Relaxed structures: amorphous Co72Fe15B13

A learned potential made each cell by melting and quenching, and DFT then relaxed it at 0 K.

A cell of the glass, with its volume free (B13Co71Fe15), relaxed in r2SCAN:
99
Lattice="10.0872 0 0 0 10.0872 0 0 0 10.0872" pbc="T T T"
Co 9.244 0.516 0.026
B 8.976 7.028 0.036
Co 6.995 5.944 0.167
Co 5.071 8.503 0.249
Co 3.759 2.568 0.454
Co 0.809 6.756 0.721
Co 1.681 9.402 0.844
Co 9.792 2.754 0.859
Co 6.974 0.014 1.067
Co 5.349 4.323 1.139
B 2.622 1.04 1.244
Co 4.5 0.357 1.457
Fe 2.865 4.882 1.452
Co 2.977 7.386 1.465
Co 9.285 8.711 1.506
Co 6.052 2.217 1.714
Co 5.094 6.468 1.766
Co 7.943 3.963 1.87
Co 8.82 6.295 1.887
Co 1.774 2.69 1.972
Co 0.368 4.674 2.031
Co 6.919 7.916 1.962
Co 8.378 1.492 2.096
B 6.94 5.702 2.277
B 1.085 8.195 2.262
Co 0.517 0.614 2.486
Co 4.701 8.539 2.928
Co 4.026 2.904 2.951
Co 3.007 0.701 3.28
Co 5.747 0.599 3.402
Co 5.865 4.197 3.395
Co 0.916 6.495 3.384
Co 7.979 9.776 3.399
Co 9.797 3.008 3.497
Fe 3.528 6.146 3.474
Co 2.543 8.394 3.744
Co 0.001 8.772 3.85
Co 7.393 2.52 3.891
Co 8.269 7.401 3.863
B 1.402 1.844 3.983
Fe 2.074 3.967 4.006
Co 8.229 5.046 4.032
Co 5.979 6.424 3.964
Co 6.401 8.652 4.575
Co 9.438 1.006 4.717
Fe 5.311 2.187 5.05
Co 1.523 0.058 5.134
Fe 4.128 4.581 5.123
Co 0.258 4.757 5.073
B 1.19 8.103 5.228
Co 4.29 9.803 5.227
Co 2.994 2.08 5.432
Co 2.166 6.368 5.433
Co 7.107 0.709 5.547
Co 6.518 4.371 5.669
Co 9.737 6.891 5.692
Fe 4.648 7.291 5.677
Co 8.531 3.192 5.85
B 2.811 8.421 5.95
Fe 0.706 2.491 6.004
Co 7.147 6.691 6.026
B 8.557 5.244 6.123
Co 8.893 9.12 6.091
B 8.713 1.383 6.657
Co 2.19 4.347 6.689
Co 6.512 8.912 6.845
Co 4.503 3.272 6.975
Co 2.667 0.18 7.107
Co 5.062 0.841 7.229
Co 1.163 8.328 7.187
Co 5.212 5.44 7.303
Co 6.863 2.435 7.432
Co 9.992 4.587 7.429
Co 3.138 6.452 7.509
Fe 0.227 0.474 7.582
Co 4.254 8.564 7.693
Fe 2.341 2.284 7.941
Fe 7.556 4.712 7.933
Fe 8.683 6.958 7.919
Fe 7.755 0.348 8.271
Co 6.238 7.174 8.313
Co 9.422 2.549 8.353
Co 0.904 6.309 8.427
B 4.327 2.276 8.642
B 5.84 9.464 8.719
Co 3.405 4.358 8.836
B 1.585 9.718 8.872
Co 5.669 3.83 9.077
Co 10.037 8.55 9.226
Co 2.578 7.995 9.273
Fe 3.563 0.278 9.355
Co 5.762 1.274 9.568
Fe 1.283 4.046 9.645
Co 4.497 6.269 9.636
B 2.448 6.015 9.725
Co 7.588 8.45 9.678
Co 1.313 1.511 9.843
Co 9.149 4.939 9.826
Fe 7.605 2.757 9.905

A cell of the glass, with its volume free (B13Co73Fe15), relaxed in r2SCAN:
101
Lattice="10.1586 0 0 0 10.1586 0 0 0 10.1586" pbc="T T T"
Co 6.668 3.551 0.005
B 7.316 1.539 0.131
Co 5.782 9.191 0.23
Co 9.365 1.468 0.345
Co 9.183 3.992 0.261
Co 7.971 8.078 0.323
Fe 3.92 0.756 0.718
Co 9.949 9.367 0.678
Co 1.692 7.144 0.813
Co 1.529 0.952 1.044
Fe 9.566 6.502 1.004
Fe 1.253 4.819 1.167
Co 5.136 6.645 1.199
Co 5.782 1.786 1.438
Co 7.288 5.393 1.41
Co 7.6 10.153 1.459
Fe 5.028 4.281 1.642
Co 3.666 8.417 1.645
Co 2.789 3.121 1.815
Co 7.951 2.647 2.013
Co 0.34 2.674 2.07
B 2.959 0.109 2.299
Co 6.763 7.816 2.333
Co 3.163 5.836 2.406
Co 1.391 9.027 2.42
Co 9.506 4.603 2.559
Fe 5.345 9.813 2.661
Co 9.388 0.751 2.759
Fe 9.225 8.463 2.759
B 6.948 1.067 3.09
Co 0.801 6.602 3.061
Co 3.916 1.668 3.192
Co 8.32 6.389 3.361
B 2.632 7.609 3.433
Co 5.971 2.807 3.518
Co 5.985 5.47 3.501
Fe 1.478 1.036 3.572
Co 1.529 4.091 3.641
Co 4.673 7.415 3.584
Co 3.975 4.147 3.899
Co 7.877 4.051 3.964
Co 7.43 9.477 4.013
Fe 3.414 9.68 4.22
B 6.866 7.397 4.391
Co 7.87 1.755 4.742
Co 1.069 8.458 4.688
Co 0.03 2.565 4.756
Co 2.431 5.888 4.818
Co 9.653 0.009 4.907
Fe 9.9 5.382 4.891
Co 5.569 0.714 4.991
B 4.52 2.498 5.04
Co 2.452 2.436 5.149
Co 9.06 7.755 5.172
Co 7.369 5.764 5.548
Co 5.608 8.48 5.493
Co 4.833 6.004 5.577
Co 3.164 7.863 5.574
Co 6.046 3.757 5.672
Fe 1.717 0.204 6.152
Co 8.579 3.64 6.153
B 7.282 7.688 6.194
Co 3.663 4.082 6.262
B 4.112 9.586 6.253
Co 7.654 9.711 6.348
Co 1.244 4.608 6.485
Co 4.011 1.371 6.828
Fe 1.146 7.101 6.791
Co 9.247 1.333 6.851
Co 6.674 1.638 6.916
B 4.427 7.873 7.082
Co 9.914 9.069 7.055
Fe 9.069 6.208 7.191
Co 1.271 2.273 7.259
Co 6.01 6.735 7.516
Co 3.274 6.182 7.559
Co 7.14 4.58 7.687
Co 2.842 8.99 7.776
Co 5.595 9.428 7.814
Fe 5.166 3.34 7.958
Fe 9.788 3.984 8.099
Co 7.909 8.064 8.111
Fe 2.658 3.899 8.343
Co 7.952 2.525 8.609
Co 0.65 0.274 8.731
B 9.902 2.031 8.68
Co 2.845 1.238 8.866
Co 0.97 5.658 8.95
B 2.156 7.366 8.943
Co 7.979 0.11 8.987
Co 5.597 1.24 9.126
Co 0.036 7.873 9.076
B 4.109 9.71 9.247
Co 4.277 7.632 9.253
Co 5.47 5.371 9.374
Co 8.05 5.887 9.367
B 6.333 7.361 9.461
Co 1.201 2.887 9.855
Co 4.079 3.058 10.032
Co 3.225 5.489 10.091
Co 2.23 9.182 10.053

A cell of the glass, with its volume free (B13Co71Fe15), relaxed in r2SCAN:
99
Lattice="10.0878 0 0 0 10.0878 0 0 0 10.0878" pbc="T T T"
B 4.454 4.908 0.242
Fe 3.233 9.882 0.159
Fe 2.752 3.489 0.338
B 1.337 4.853 0.508
B 8.987 2.547 0.671
B 3.766 1.731 0.782
B 3.577 8.011 0.775
Co 2.794 6.175 0.867
Fe 6.854 7.632 1.026
Co 6.341 5.351 1.056
Co 5.157 3.211 1.164
Co 0.118 6.122 1.329
Co 1.527 8.196 1.325
Co 7.182 9.927 1.399
Co 1.753 0.919 1.627
Co 8.449 4.279 1.588
Co 7.219 2.195 1.707
Co 9.374 0.815 1.839
Fe 0.549 3.106 1.833
Co 9.159 8.395 1.826
Co 5.04 0.801 2.072
Co 4.828 7.163 2.094
Fe 4.316 4.921 2.529
Co 3.454 9.154 2.512
Co 3.023 2.681 2.582
Co 1.873 4.895 2.621
Co 8.05 6.332 2.593
Co 6.653 4.101 3.179
Co 2.636 7.015 3.27
Co 6.647 8.534 3.267
Co 1.226 9.359 3.371
Co 0.317 7.106 3.487
Co 8.625 2.67 3.567
Fe 9.743 4.862 3.593
Co 7.087 0.867 3.665
Co 0.556 1.599 3.816
Co 5.175 2.411 3.868
B 1.356 3.449 3.944
B 4.68 7.941 3.932
Co 2.849 0.895 4.004
Co 6.076 6.219 3.993
Co 9.089 9.534 4.045
Co 4.922 9.939 4.242
Co 3.498 3.957 4.455
Fe 8.212 7.384 4.688
Co 7.969 4.871 5.04
Co 3.977 6.279 5.043
Co 1.577 5.201 5.094
Co 3.054 8.579 5.1
B 7.243 9.442 5.056
Co 7.052 2.759 5.401
Co 0.59 8.18 5.528
Co 9.809 3.274 5.598
Co 1.998 2.579 5.702
Fe 0.885 0.36 5.847
Co 8.497 0.972 5.823
Co 5.795 8.165 5.77
Co 5.603 4.634 5.885
Co 5.919 0.723 6.009
Co 9.781 6.145 6.138
Co 3.371 0.568 6.218
Co 4.499 2.577 6.305
Co 7.111 6.329 6.592
Co 3.337 4.57 6.684
Co 8.386 8.659 6.687
Fe 2.214 6.774 6.791
B 2.157 8.895 6.883
B 7.251 4.093 7.048
B 0.717 1.994 7.341
Co 4.633 6.489 7.346
Fe 0.948 4.325 7.414
Co 4.284 8.862 7.529
Co 6.544 2.241 7.741
Co 8.858 2.739 7.703
Co 9.479 0.403 7.85
Co 8.721 5.137 7.857
Co 2.58 2.683 8.02
Fe 0.326 8.251 7.986
Co 6.694 9.971 7.951
Co 1.882 0.282 8.196
Fe 4.346 1.032 8.307
Co 6.595 7.691 8.345
Co 6.243 5.242 8.589
Co 4.779 3.479 8.746
Co 2.978 5.268 8.793
Co 2.624 7.92 8.928
Co 0.795 6.163 8.998
Co 8.338 8.732 9.439
Co 0.502 1.931 9.511
Fe 8.141 1.056 9.628
Co 7.405 3.522 9.617
B 2.487 1.568 9.703
Co 9.83 4.11 9.699
Co 4.811 6.813 9.719
Fe 8.369 6.206 9.877
Fe 5.401 9.14 9.931
Co 5.814 1.403 9.96
Co 0.438 9.688 10.028
B 10.026 7.681 10.085

A cell of the glass, with its volume free (B13Co73Fe15), relaxed in r2SCAN:
101
Lattice="10.1637 0 0 0 10.1637 0 0 0 10.1637" pbc="T T T"
Fe 0.138 0.815 0.004
Fe 3.961 8.887 0.007
Co 6.55 5.988 0.103
B 3.34 5.874 0.208
Co 6.185 0.237 0.266
B 5.876 7.987 0.305
B 3.235 4.066 0.393
B 8.419 5.934 0.64
Co 1.727 2.825 0.829
Co 7.817 7.898 0.861
Co 1.801 7.054 1.108
Co 0.036 4.665 1.157
Fe 5.159 4.633 1.304
Co 7.696 4.132 1.399
Co 9.997 8.859 1.365
Fe 6.261 2.28 1.642
Fe 4.45 7.09 1.712
Fe 8.146 0.207 1.766
Co 4.403 0.531 1.759
B 2.646 1.393 1.841
Fe 9.434 2.472 1.774
Co 2.526 9.194 2.027
Co 2.768 5.088 2.081
Co 0.826 0.717 2.249
Co 9.344 6.582 2.19
Co 6.062 8.76 2.163
Co 3.879 2.924 2.329
B 6.201 0.503 2.705
Co 6.924 6.161 2.665
Co 1.514 3.325 3.154
Co 9.018 4.315 3.329
Co 0.554 7.962 3.336
Co 8.198 8.279 3.289
Co 0.893 5.619 3.365
Co 2.818 7.131 3.392
Co 6.381 3.814 3.543
Co 7.77 1.883 3.556
Co 4.66 5.515 3.657
Co 4.323 9.409 3.806
Co 9.544 10.14 3.821
Co 2.639 1.127 3.853
Co 5.062 1.539 4.052
B 3.346 3.003 4.208
Co 10.146 2.228 4.314
Co 5.853 7.623 4.298
Co 6.98 9.91 4.361
Co 1.978 9.131 4.523
Fe 8.825 6.381 4.672
Co 2.702 4.873 4.822
Co 6.467 5.523 5.217
Co 8.327 3.458 5.335
Co 4.771 3.651 5.424
Co 0.225 4.648 5.414
Co 1.444 6.768 5.442
Co 3.77 7.709 5.438
Co 9.789 8.467 5.513
Co 0.797 0.492 5.792
Co 8.601 0.999 5.751
Co 6.482 1.905 5.867
Co 2.451 2.497 5.915
Co 3.227 0.14 6.179
B 4.462 1.712 6.214
Fe 5.521 9.756 6.182
B 6.626 3.893 6.39
B 8.459 7.386 6.642
Co 0.199 2.609 6.697
Co 4.258 5.802 6.677
Co 8.278 5.395 6.819
Co 6.22 7.355 6.756
Co 1.779 8.547 6.915
Co 7.772 9.268 6.889
B 3.555 3.837 6.985
Co 1.777 4.69 7.279
Fe 0.17 6.458 7.424
B 9.837 4.347 7.479
Co 4.12 8.335 7.584
Co 5.229 2.88 7.715
Co 7.982 3.027 7.683
Fe 9.891 8.831 7.928
Co 1.497 0.823 7.967
Fe 9.222 0.991 7.98
Co 6.268 5.22 7.95
Co 6.775 0.98 8.136
Fe 4.406 0.69 8.335
B 2.779 9.499 8.448
Co 2.576 2.774 8.617
Co 2.371 6.926 8.649
Co 7.969 7.162 8.608
Co 6.155 8.86 8.655
Co 3.994 4.672 8.802
Co 0.148 3.007 9.086
Fe 8.601 4.686 9.238
Co 4.783 6.818 9.166
Co 8.34 9.564 9.529
Co 6.38 3.52 9.626
Co 1.541 4.966 9.621
Co 1.349 8.873 9.699
Fe 10.017 6.981 9.908
Co 8.056 1.951 10.028
Co 2.62 0.684 10.108
Co 4.37 2.387 10.136
